Relaxed crystal structures

VP2 (C2/m), no spin, relaxed in r2SCAN:
{"group": "C2/m", "cell": {"a": 8.409, "b": 3.111, "c": 7.157, "beta": 119.19}, "sites": [["V", "4i", 0.1563, 0, 0.1983], ["P", "4i", 0.1428, 0, 0.5302], ["P", "4i", 0.3992, 0, 0.0967]]}

CsP2 (R-3m), relaxed in r2SCAN:
{"group": "R-3m", "cell": {"a": 8.472, "c": 14.762}, "sites": [["Cs", "6c", 0, 0, 0.2039], ["Cs", "3b", 0, 0, 0.5], ["P", "18f", 0.2525, 0, 0]]}

KP2 (R-3m), relaxed in r2SCAN:
{"group": "R-3m", "cell": {"a": 8.052, "c": 13.354}, "sites": [["K", "6c", 0, 0, 0.1972], ["K", "3b", 0, 0, 0.5], ["P", "18f", 0.266, 0, 0]]}

RhP2 (Pnnm), relaxed in r2SCAN:
{"group": "Pnnm", "cell": {"a": 4.862, "b": 5.809, "c": 3.24}, "sites": [["Rh", "2a", 0, 0, 0], ["P", "4g", 0.1733, 0.3776, 0]]}

CsP2 (R-3m), no spin, relaxed in r2SCAN:
{"group": "R-3m", "cell": {"a": 8.476, "c": 14.714}, "sites": [["Cs", "3a", 0, 0, 0], ["Cs", "6c", 0, 0, 0.2961], ["P", "18g", 0.2524, 0, 0.5]]}

RhP2 (Pa-3), no spin, relaxed in r2SCAN:
{"group": "Pa-3", "cell": {"a": 5.681}, "sites": [["Rh", "4a", 0, 0, 0], ["P", "8c", 0.3902, 0.3902, 0.3902]]}

NbP2 (Cmc21), no spin, relaxed in r2SCAN:
{"group": "Cmc2_1", "cell": {"a": 3.321, "b": 11.529, "c": 5.086}, "sites": [["Nb", "4a", 0, 0.0897, 0], ["P", "4a", 0, 0.3008, 0.8087], ["P", "4a", 0, 0.4266, 0.1228]]}

TaP2 (Cmc21), relaxed in r2SCAN:
{"group": "Cmc2_1", "cell": {"a": 3.33, "b": 11.459, "c": 5.047}, "sites": [["Ta", "4a", 0, 0.0899, 0], ["P", "4a", 0, 0.3003, 0.8047], ["P", "4a", 0, 0.4271, 0.1217]]}
